Relaxed structures from a DFT study of these cases:
- the reaction Sn(tfac)2* + Htfac(g) → Sn(tfac)3* + H* (on O) (tfac = trifluoroacetylacetonate) at a top Sn atom (originally bonded to 5 O) on bare rutile SnO2(110)
- a top Sn atom (originally bonded to 5 O) carrying 2 tfac (the surface has 2 H on its O atoms; tfac = trifluoroacetylacetonate) on bare rutile SnO2(110)
- a top Sn atom (originally bonded to 5 O) carrying 3 tfac (the surface has 3 H on its O atoms; tfac = trifluoroacetylacetonate) on bare rutile SnO2(110)

They can include metastable forms and reference structures, such as a clean host or a free molecule. Learned potentials proposed many of the starting structures, and made any amorphous part.

A slab (C15F9H15O102Sn48), relaxed in r2SCAN+rVV10 with the first 72 atoms held:
189
Lattice="11.7086 0 0 4.0184 10.9974 0 0 0 32.5" pbc="T T F"
O 7.163 0.916 6
O 9.784 2.749 6
O 12.405 4.582 6
O 3.318 6.415 6
O 5.939 8.248 6
O 8.56 10.081 6
Sn 5.852 0 7.164
Sn 8.473 1.833 7.164
Sn 11.095 3.666 7.164
Sn 13.716 5.498 7.164
Sn 4.628 7.331 7.164
Sn 7.25 9.164 7.164
O 9.682 0.104 7.285
O 4.644 1.728 7.286
O 12.303 1.937 7.285
O 7.265 3.561 7.286
O 3.216 3.77 7.285
O 9.886 5.394 7.286
O 5.837 5.603 7.285
O 12.507 7.226 7.286
O 8.458 7.436 7.285
O 3.42 9.059 7.286
O 11.079 9.269 7.285
O 6.041 10.892 7.286
Sn 11.706 0 7.57
Sn 2.619 1.833 7.57
Sn 5.24 3.666 7.57
Sn 7.861 5.498 7.57
Sn 10.482 7.331 7.57
Sn 13.104 9.164 7.57
O 7.163 0.916 8.616
O 9.784 2.749 8.616
O 12.405 4.582 8.616
O 3.318 6.415 8.616
O 5.939 8.248 8.616
O 8.56 10.08 8.616
O 11.706 0 9.556
O 2.619 1.833 9.556
O 5.24 3.666 9.556
O 7.861 5.499 9.556
O 10.482 7.332 9.556
O 13.103 9.165 9.556
Sn 7.163 0.916 10.634
Sn 9.784 2.749 10.634
Sn 12.405 4.582 10.634
Sn 3.317 6.415 10.634
Sn 5.939 8.248 10.634
Sn 8.56 10.081 10.634
O 9.226 0.756 10.745
O 5.099 1.077 10.744
O 11.847 2.589 10.745
O 7.72 2.91 10.744
O 2.76 4.421 10.745
O 10.341 4.743 10.744
O 5.381 6.254 10.745
O 12.962 6.576 10.744
O 8.002 8.087 10.745
O 3.875 8.409 10.744
O 10.623 9.92 10.745
O 6.496 10.242 10.744
Sn 1.308 0.916 10.898
Sn 3.929 2.749 10.898
Sn 6.551 4.582 10.898
Sn 9.172 6.415 10.898
Sn 11.793 8.248 10.898
Sn 14.414 10.081 10.898
O 11.706 0 12.166
O 2.619 1.833 12.166
O 5.24 3.666 12.166
O 7.861 5.498 12.166
O 10.482 7.331 12.166
O 13.104 9.164 12.166
O 7.176 0.942 12.727
O 9.781 2.772 12.742
O 5.895 8.255 12.735
O 8.55 10.092 12.714
O 12.394 4.608 12.765
O 3.284 6.439 12.755
Sn 5.855 0.018 13.97
Sn 8.488 1.856 14.045
Sn 7.229 9.164 13.979
O 9.644 0.166 14.098
O 4.683 1.684 14.149
O 12.284 2.007 14.126
Sn 11.077 3.675 14.06
O 3.163 3.819 14.149
Sn 13.71 5.517 14.078
O 5.781 5.66 14.084
Sn 4.597 7.324 14.067
O 8.406 7.501 14.095
O 11.04 9.337 14.118
O 6.078 10.845 14.149
Sn 11.701 0.024 14.199
Sn 2.62 1.84 14.231
O 7.295 3.515 14.163
Sn 5.228 3.685 14.226
O 9.903 5.364 14.186
Sn 7.835 5.512 14.229
O 12.524 7.204 14.233
Sn 10.456 7.353 14.221
O 3.444 9.019 14.185
Sn 13.098 9.191 14.224
O 7.161 0.888 15.339
O 8.579 10.07 15.308
O 9.832 2.684 15.397
O 12.411 4.55 15.387
O 3.338 6.353 15.423
O 5.97 8.239 15.352
O 11.699 0.086 16.196
O 5.215 3.715 16.24
H 12.033 4.956 16.199
O 7.694 5.604 16.227
O 10.344 7.491 16.245
O 2.681 1.782 16.265
O 13.054 9.353 16.259
Sn 7.204 0.953 17.325
O 10.328 4.772 17.286
Sn 8.604 10.036 17.282
Sn 5.912 8.226 17.354
O 3.884 8.414 17.388
O 7.744 2.889 17.469
Sn 9.859 2.872 17.475
Sn 3.201 6.39 17.513
O 12.969 6.654 17.466
Sn 11.823 8.236 17.486
O 9.214 0.827 17.639
Sn 1.318 0.878 17.577
O 5.143 0.991 17.601
Sn 3.975 2.784 17.596
Sn 9.127 6.323 17.565
Sn 14.468 10.146 17.591
O 6.577 10.194 17.563
Sn 6.529 4.593 17.715
O 5.296 6.309 17.664
O 7.986 8.126 17.666
O 10.639 9.957 17.68
O 11.896 2.608 17.819
O 2.68 4.41 17.867
O 10.555 7.265 18.844
O 4.11 10.902 18.811
O 2.584 1.923 18.864
O 5.285 3.562 18.872
O 7.875 5.486 18.872
O 13.128 9.178 18.902
H 11.112 6.504 19.118
Sn 1.342 3.531 19.275
H 13.612 8.519 19.432
O 9.87 2.958 19.588
O 3.229 6.907 19.634
F 5.728 8.443 19.791
O 11.809 5.035 19.863
F 7.544 2.069 20.374
H 1.296 0.026 20.504
C 4.152 6.767 20.519
C 9.412 3.541 20.604
O 2.681 4.44 20.585
C 4.877 8.072 20.842
H 2.823 0.787 20.927
O 12.394 2.574 20.969
C 11.164 5.238 20.986
F 4.001 9.056 20.989
H 4.688 2.562 21.144
C 8.122 2.953 21.203
C 3.785 4.444 21.183
C 4.519 5.661 21.236
H 11.578 7.294 21.22
C 1.853 0.482 21.323
C 9.994 4.574 21.326
F 7.225 3.908 21.483
C 1.116 1.685 21.814
C 11.677 6.37 21.8
C 4.26 3.231 21.897
H 5.37 5.727 21.896
F 5.66 8.028 21.911
H 12.738 6.205 21.988
H 6.023 10.764 22.128
H 9.51 4.875 22.244
F 8.396 2.307 22.348
H 3.417 2.732 22.377
H 5.033 3.461 22.625
H 11.151 6.468 22.744
C 0.878 1.803 23.172
O 11.969 4.1 23.391
H 1.11 0.945 23.785
C 12.114 2.967 23.836
C 11.732 2.8 25.33
F 10.388 2.809 25.444
F 12.172 1.656 25.886
F 12.207 3.812 26.064

A slab (C15F9H15O102Sn48), relaxed in r2SCAN+rVV10 with the first 72 atoms held:
189
Lattice="11.7086 0 0 4.0184 10.9974 0 0 0 32.5" pbc="T T F"
O 7.163 0.916 6
O 9.784 2.749 6
O 12.405 4.582 6
O 3.318 6.415 6
O 5.939 8.248 6
O 8.56 10.081 6
Sn 5.852 0 7.164
Sn 8.473 1.833 7.164
Sn 11.095 3.666 7.164
Sn 13.716 5.498 7.164
Sn 4.628 7.331 7.164
Sn 7.25 9.164 7.164
O 9.682 0.104 7.285
O 4.644 1.728 7.286
O 12.303 1.937 7.285
O 7.265 3.561 7.286
O 3.216 3.77 7.285
O 9.886 5.394 7.286
O 5.837 5.603 7.285
O 12.507 7.226 7.286
O 8.458 7.436 7.285
O 3.42 9.059 7.286
O 11.079 9.269 7.285
O 6.041 10.892 7.286
Sn 11.706 0 7.57
Sn 2.619 1.833 7.57
Sn 5.24 3.666 7.57
Sn 7.861 5.498 7.57
Sn 10.482 7.331 7.57
Sn 13.104 9.164 7.57
O 7.163 0.916 8.616
O 9.784 2.749 8.616
O 12.405 4.582 8.616
O 3.318 6.415 8.616
O 5.939 8.248 8.616
O 8.56 10.08 8.616
O 11.706 0 9.556
O 2.619 1.833 9.556
O 5.24 3.666 9.556
O 7.861 5.499 9.556
O 10.482 7.332 9.556
O 13.103 9.165 9.556
Sn 7.163 0.916 10.634
Sn 9.784 2.749 10.634
Sn 12.405 4.582 10.634
Sn 3.317 6.415 10.634
Sn 5.939 8.248 10.634
Sn 8.56 10.081 10.634
O 9.226 0.756 10.745
O 5.099 1.077 10.744
O 11.847 2.589 10.745
O 7.72 2.91 10.744
O 2.76 4.421 10.745
O 10.341 4.743 10.744
O 5.381 6.254 10.745
O 12.962 6.576 10.744
O 8.002 8.087 10.745
O 3.875 8.409 10.744
O 10.623 9.92 10.745
O 6.496 10.242 10.744
Sn 1.308 0.916 10.898
Sn 3.929 2.749 10.898
Sn 6.551 4.582 10.898
Sn 9.172 6.415 10.898
Sn 11.793 8.248 10.898
Sn 14.414 10.081 10.898
O 11.706 0 12.166
O 2.619 1.833 12.166
O 5.24 3.666 12.166
O 7.861 5.498 12.166
O 10.482 7.331 12.166
O 13.104 9.164 12.166
O 7.175 0.94 12.726
O 9.781 2.77 12.738
O 5.895 8.252 12.734
O 8.551 10.091 12.713
O 12.398 4.61 12.764
O 3.284 6.438 12.756
Sn 5.854 0.016 13.969
Sn 8.486 1.855 14.038
Sn 7.23 9.162 13.976
O 9.644 0.167 14.101
O 4.681 1.682 14.148
O 12.283 2.008 14.124
Sn 11.078 3.675 14.051
Sn 13.712 5.517 14.083
O 5.78 5.659 14.089
Sn 4.596 7.324 14.072
O 8.409 7.5 14.098
O 11.042 9.337 14.118
O 6.078 10.845 14.15
Sn 11.702 0.026 14.202
Sn 2.619 1.838 14.237
O 7.295 3.513 14.156
Sn 5.227 3.683 14.227
O 3.161 3.816 14.155
O 9.904 5.363 14.18
Sn 7.835 5.511 14.225
O 12.527 7.205 14.236
Sn 10.46 7.352 14.221
O 3.445 9.022 14.186
Sn 13.099 9.191 14.224
O 7.162 0.888 15.338
O 5.974 8.241 15.346
O 8.582 10.07 15.305
O 9.825 2.688 15.388
O 12.401 4.552 15.386
O 3.331 6.358 15.426
O 11.7 0.103 16.201
O 5.219 3.699 16.239
H 12.003 4.947 16.194
O 7.712 5.585 16.221
O 10.367 7.482 16.245
O 2.674 1.773 16.276
O 13.054 9.354 16.262
Sn 7.201 0.949 17.324
O 10.34 4.775 17.284
Sn 5.916 8.231 17.349
O 3.888 8.411 17.346
Sn 8.607 10.039 17.278
O 7.737 2.885 17.473
Sn 9.838 2.879 17.454
Sn 3.221 6.39 17.528
O 12.99 6.673 17.547
Sn 11.829 8.242 17.498
Sn 1.324 0.87 17.606
O 5.141 0.994 17.607
Sn 3.959 2.789 17.603
O 5.314 6.305 17.622
Sn 9.132 6.327 17.558
O 7.995 8.124 17.636
Sn 14.48 10.141 17.583
O 6.588 10.194 17.562
O 9.217 0.832 17.657
Sn 6.528 4.594 17.704
O 10.642 9.96 17.681
O 11.858 2.59 17.824
O 2.656 4.409 17.797
O 10.541 7.287 18.846
O 4.142 10.843 18.813
O 2.549 1.954 18.887
O 5.275 3.576 18.866
O 7.879 5.486 18.863
O 13.134 9.206 18.913
H 11.1 6.534 19.143
Sn 12.989 3.562 19.239
H 13.612 8.552 19.453
O 9.814 3.055 19.584
O 3.434 6.989 19.64
F 5.896 8.348 19.739
O 11.765 5.088 19.873
F 7.579 2.044 20.446
O 2.623 4.58 20.401
C 4.316 6.695 20.532
C 9.401 3.574 20.645
O 12.365 2.47 20.845
H 10.134 0.968 20.862
C 5.241 7.861 20.88
C 11.154 5.273 21.015
H 15.564 10.986 20.968
H 4.788 2.667 21.139
C 3.654 4.414 21.098
C 8.092 3.002 21.234
C 4.502 5.547 21.252
H 11.117 7.353 21.34
F 7.164 3.949 21.4
C 10.035 4.551 21.41
F 4.547 8.89 21.353
C 10.947 0.696 21.538
H 3.118 2.459 21.739
C 3.984 3.116 21.731
H 12.672 6.576 21.71
F 6.211 7.575 21.734
C 11.784 1.893 21.842
C 11.591 6.471 21.784
H 5.329 5.487 21.94
H 9.572 4.827 22.348
H 10.543 0.241 22.439
F 8.324 2.45 22.438
H 4.358 3.273 22.744
H 11.297 6.406 22.829
O 13.108 4.347 22.872
C 11.927 2.3 23.162
C 12.584 3.48 23.574
H 11.45 1.695 23.918
C 12.579 3.791 25.089
F 11.724 4.809 25.331
F 2.084 4.181 25.5
F 12.2 2.761 25.865

A slab (C15F9H15O102Sn48), relaxed in r2SCAN+rVV10 with the first 72 atoms held:
189
Lattice="11.7086 0 0 4.0184 10.9974 0 0 0 32.5" pbc="T T F"
O 7.163 0.916 6
O 9.784 2.749 6
O 12.405 4.582 6
O 3.318 6.415 6
O 5.939 8.248 6
O 8.56 10.081 6
Sn 5.852 0 7.164
Sn 8.473 1.833 7.164
Sn 11.095 3.666 7.164
Sn 13.716 5.498 7.164
Sn 4.628 7.331 7.164
Sn 7.25 9.164 7.164
O 9.682 0.104 7.285
O 4.644 1.728 7.286
O 12.303 1.937 7.285
O 7.265 3.561 7.286
O 3.216 3.77 7.285
O 9.886 5.394 7.286
O 5.837 5.603 7.285
O 12.507 7.226 7.286
O 8.458 7.436 7.285
O 3.42 9.059 7.286
O 11.079 9.269 7.285
O 6.041 10.892 7.286
Sn 11.706 0 7.57
Sn 2.619 1.833 7.57
Sn 5.24 3.666 7.57
Sn 7.861 5.498 7.57
Sn 10.482 7.331 7.57
Sn 13.104 9.164 7.57
O 7.163 0.916 8.616
O 9.784 2.749 8.616
O 12.405 4.582 8.616
O 3.318 6.415 8.616
O 5.939 8.248 8.616
O 8.56 10.08 8.616
O 11.706 0 9.556
O 2.619 1.833 9.556
O 5.24 3.666 9.556
O 7.861 5.499 9.556
O 10.482 7.332 9.556
O 13.103 9.165 9.556
Sn 7.163 0.916 10.634
Sn 9.784 2.749 10.634
Sn 12.405 4.582 10.634
Sn 3.317 6.415 10.634
Sn 5.939 8.248 10.634
Sn 8.56 10.081 10.634
O 9.226 0.756 10.745
O 5.099 1.077 10.744
O 11.847 2.589 10.745
O 7.72 2.91 10.744
O 2.76 4.421 10.745
O 10.341 4.743 10.744
O 5.381 6.254 10.745
O 12.962 6.576 10.744
O 8.002 8.087 10.745
O 3.875 8.409 10.744
O 10.623 9.92 10.745
O 6.496 10.242 10.744
Sn 1.308 0.916 10.898
Sn 3.929 2.749 10.898
Sn 6.551 4.582 10.898
Sn 9.172 6.415 10.898
Sn 11.793 8.248 10.898
Sn 14.414 10.081 10.898
O 11.706 0 12.166
O 2.619 1.833 12.166
O 5.24 3.666 12.166
O 7.861 5.498 12.166
O 10.482 7.331 12.166
O 13.104 9.164 12.166
O 7.175 0.941 12.725
O 9.784 2.772 12.739
O 5.895 8.251 12.734
O 8.549 10.089 12.712
O 12.397 4.609 12.765
O 3.285 6.437 12.755
Sn 5.853 0.016 13.965
Sn 8.488 1.856 14.034
Sn 7.229 9.162 13.977
O 9.644 0.167 14.1
O 4.682 1.682 14.147
O 12.282 2.008 14.127
Sn 11.078 3.676 14.057
Sn 13.712 5.517 14.082
O 5.781 5.658 14.09
Sn 4.596 7.323 14.072
O 8.408 7.499 14.098
O 11.042 9.339 14.115
Sn 11.702 0.026 14.205
Sn 2.619 1.838 14.239
O 7.295 3.512 14.157
Sn 5.227 3.683 14.228
O 3.163 3.815 14.155
O 9.904 5.363 14.178
Sn 7.836 5.51 14.222
O 12.527 7.206 14.235
Sn 10.46 7.353 14.219
O 3.444 9.022 14.189
Sn 13.1 9.191 14.226
O 6.077 10.845 14.15
O 7.165 0.89 15.333
O 5.972 8.241 15.347
O 8.582 10.071 15.303
O 9.82 2.686 15.395
O 12.404 4.552 15.386
O 3.333 6.355 15.424
O 11.696 0.104 16.205
O 5.222 3.693 16.242
H 12.008 4.948 16.195
O 7.714 5.575 16.218
O 10.364 7.488 16.238
O 2.677 1.772 16.277
O 13.051 9.362 16.266
Sn 7.206 0.936 17.312
O 10.344 4.779 17.265
Sn 8.606 10.036 17.277
Sn 5.914 8.23 17.351
O 3.888 8.407 17.354
O 7.738 2.873 17.515
Sn 9.843 2.884 17.465
Sn 9.134 6.327 17.548
Sn 3.22 6.383 17.527
O 12.99 6.667 17.522
Sn 11.83 8.235 17.498
Sn 1.324 0.871 17.609
O 5.145 0.99 17.606
Sn 3.962 2.784 17.61
O 5.315 6.301 17.615
O 7.992 8.121 17.628
Sn 14.481 10.135 17.591
O 6.587 10.193 17.561
O 9.218 0.832 17.689
Sn 6.528 4.595 17.696
O 10.641 9.954 17.673
O 11.862 2.594 17.833
O 2.66 4.404 17.799
O 10.527 7.285 18.826
O 4.145 10.84 18.817
O 2.552 1.948 18.887
O 5.294 3.562 18.87
O 7.876 5.494 18.856
O 13.126 9.201 18.911
H 11.079 6.553 19.174
Sn 12.998 3.565 19.256
H 13.577 8.56 19.488
O 9.932 3.256 19.581
O 3.426 6.946 19.627
F 5.891 8.342 19.747
O 11.914 5.188 19.946
H 7.507 2.796 20.226
O 2.716 4.496 20.396
C 4.308 6.693 20.529
C 9.386 3.749 20.599
H 10.02 1.133 20.758
O 12.381 2.457 20.843
H 11.354 0.051 20.921
C 5.172 7.905 20.874
C 8.017 3.338 21.02
C 3.738 4.386 21.107
C 11.255 5.297 21.07
F 4.423 8.937 21.24
H 4.972 2.708 21.259
H 7.428 4.215 21.287
C 4.544 5.554 21.25
C 10.099 4.667 21.429
C 10.786 0.803 21.464
F 11.06 7.599 21.536
H 3.278 2.408 21.736
C 11.693 1.937 21.808
C 4.102 3.116 21.782
F 13.017 6.736 21.798
F 6.093 7.697 21.801
H 8.105 2.703 21.909
C 11.718 6.484 21.937
H 5.354 5.544 21.963
H 10.318 0.379 22.351
H 9.641 4.958 22.364
H 4.381 3.306 22.82
O 13.234 4.222 22.894
C 11.806 2.336 23.128
F 11.432 6.314 23.23
C 12.582 3.434 23.573
H 11.246 1.779 23.867
C 12.522 3.685 25.101
F 11.283 4.095 25.456
F 13.387 4.62 25.485
F 1.074 2.565 25.805

A slab (C15F9H15O102Sn48), relaxed in r2SCAN+rVV10 with the first 72 atoms held:
189
Lattice="11.7086 0 0 4.0184 10.9974 0 0 0 32.5" pbc="T T F"
O 7.163 0.916 6
O 9.784 2.749 6
O 12.405 4.582 6
O 3.318 6.415 6
O 5.939 8.248 6
O 8.56 10.081 6
Sn 5.852 0 7.164
Sn 8.473 1.833 7.164
Sn 11.095 3.666 7.164
Sn 13.716 5.498 7.164
Sn 4.628 7.331 7.164
Sn 7.25 9.164 7.164
O 9.682 0.104 7.285
O 4.644 1.728 7.286
O 12.303 1.937 7.285
O 7.265 3.561 7.286
O 3.216 3.77 7.285
O 9.886 5.394 7.286
O 5.837 5.603 7.285
O 12.507 7.226 7.286
O 8.458 7.436 7.285
O 3.42 9.059 7.286
O 11.079 9.269 7.285
O 6.041 10.892 7.286
Sn 11.706 0 7.57
Sn 2.619 1.833 7.57
Sn 5.24 3.666 7.57
Sn 7.861 5.498 7.57
Sn 10.482 7.331 7.57
Sn 13.104 9.164 7.57
O 7.163 0.916 8.616
O 9.784 2.749 8.616
O 12.405 4.582 8.616
O 3.318 6.415 8.616
O 5.939 8.248 8.616
O 8.56 10.08 8.616
O 11.706 0 9.556
O 2.619 1.833 9.556
O 5.24 3.666 9.556
O 7.861 5.499 9.556
O 10.482 7.332 9.556
O 13.103 9.165 9.556
Sn 7.163 0.916 10.634
Sn 9.784 2.749 10.634
Sn 12.405 4.582 10.634
Sn 3.317 6.415 10.634
Sn 5.939 8.248 10.634
Sn 8.56 10.081 10.634
O 9.226 0.756 10.745
O 5.099 1.077 10.744
O 11.847 2.589 10.745
O 7.72 2.91 10.744
O 2.76 4.421 10.745
O 10.341 4.743 10.744
O 5.381 6.254 10.745
O 12.962 6.576 10.744
O 8.002 8.087 10.745
O 3.875 8.409 10.744
O 10.623 9.92 10.745
O 6.496 10.242 10.744
Sn 1.308 0.916 10.898
Sn 3.929 2.749 10.898
Sn 6.551 4.582 10.898
Sn 9.172 6.415 10.898
Sn 11.793 8.248 10.898
Sn 14.414 10.081 10.898
O 11.706 0 12.166
O 2.619 1.833 12.166
O 5.24 3.666 12.166
O 7.861 5.498 12.166
O 10.482 7.331 12.166
O 13.104 9.164 12.166
O 7.152 0.932 12.729
O 9.782 2.778 12.733
O 3.278 6.439 12.743
O 5.913 8.273 12.734
O 8.547 10.095 12.737
O 12.392 4.61 12.763
Sn 5.838 0.007 14.019
Sn 8.482 1.852 14.011
Sn 4.602 7.329 14.029
Sn 7.243 9.177 14.031
O 9.64 0.166 14.08
O 12.276 2.012 14.112
Sn 11.075 3.677 14.055
O 3.165 3.828 14.139
Sn 13.707 5.519 14.07
O 5.782 5.661 14.064
O 8.412 7.5 14.107
O 11.04 9.332 14.132
Sn 11.695 0.026 14.195
O 4.684 1.693 14.158
Sn 2.617 1.844 14.216
O 7.3 3.52 14.163
Sn 5.231 3.689 14.211
O 9.902 5.365 14.199
Sn 7.833 5.518 14.231
O 12.522 7.204 14.241
Sn 10.455 7.357 14.236
O 3.441 9.02 14.188
Sn 13.095 9.194 14.232
O 6.068 10.848 14.156
O 7.199 0.882 15.318
O 5.966 8.185 15.325
O 9.818 2.692 15.384
O 12.404 4.56 15.39
O 3.331 6.371 15.404
O 8.592 10.055 15.394
O 11.64 0.124 16.187
O 2.662 1.817 16.227
O 5.235 3.771 16.219
H 12.018 4.986 16.186
O 7.701 5.615 16.24
O 10.351 7.475 16.278
O 13.043 9.355 16.278
Sn 7.214 0.939 17.291
O 10.317 4.776 17.345
Sn 5.908 8.21 17.314
O 6.481 10.171 17.308
O 5.182 1.061 17.418
Sn 9.849 2.869 17.444
O 3.874 8.418 17.389
Sn 1.32 0.865 17.533
Sn 4.015 2.787 17.524
O 7.745 2.884 17.514
Sn 3.185 6.422 17.475
O 12.946 6.667 17.522
Sn 11.799 8.261 17.524
Sn 8.536 10.109 17.455
Sn 9.119 6.345 17.595
Sn 14.472 10.154 17.606
O 9.214 0.83 17.659
Sn 6.535 4.611 17.708
O 5.279 6.311 17.67
O 7.955 8.142 17.728
O 10.621 9.983 17.743
O 11.894 2.61 17.778
O 2.715 4.438 17.803
O 2.613 1.961 18.759
O 4.135 10.911 18.811
O 5.293 3.56 18.859
O 7.865 5.492 18.9
O 10.531 7.284 18.909
O 13.126 9.2 18.928
Sn 1.398 3.535 19.144
H 11.08 6.548 19.238
O 7.892 10.832 19.423
H 13.599 8.529 19.453
O 9.951 2.934 19.581
O 3.189 6.892 19.632
F 5.704 8.4 19.817
O 11.814 4.864 19.997
H 7.314 3.237 20.413
C 4.113 6.74 20.499
O 2.646 4.389 20.554
C 7.528 10.551 20.599
O 1.014 2.099 20.73
C 9.411 3.277 20.651
H 8.217 8.539 20.687
H 8.043 1.669 20.785
C 4.838 8.042 20.845
H 4.272 2.332 20.961
C 8.075 2.735 21.023
F 3.977 9.037 20.99
C 3.801 4.382 21.063
C 11.208 4.874 21.149
C 4.516 5.601 21.154
H 9.377 9.728 21.234
C 8.319 9.459 21.272
C 2.429 0.117 21.357
C 1.39 1.067 21.359
C 10.091 4.188 21.522
F 12.305 6.944 21.506
C 4.308 3.136 21.698
H 5.397 5.642 21.777
F 5.6 7.972 21.937
F 10.844 0.863 22.079
H 7.847 2.888 22.077
H 5.321 3.249 22.073
C 11.824 5.868 22.142
H 8.024 9.267 22.3
H 6.353 10.529 22.261
C 0.393 0.899 22.545
H 3.635 2.864 22.517
H 9.669 4.394 22.494
F 12.842 5.298 22.809
F 10.938 6.295 23.056
F 4.578 10.809 23.312
F 12.198 1.971 23.359
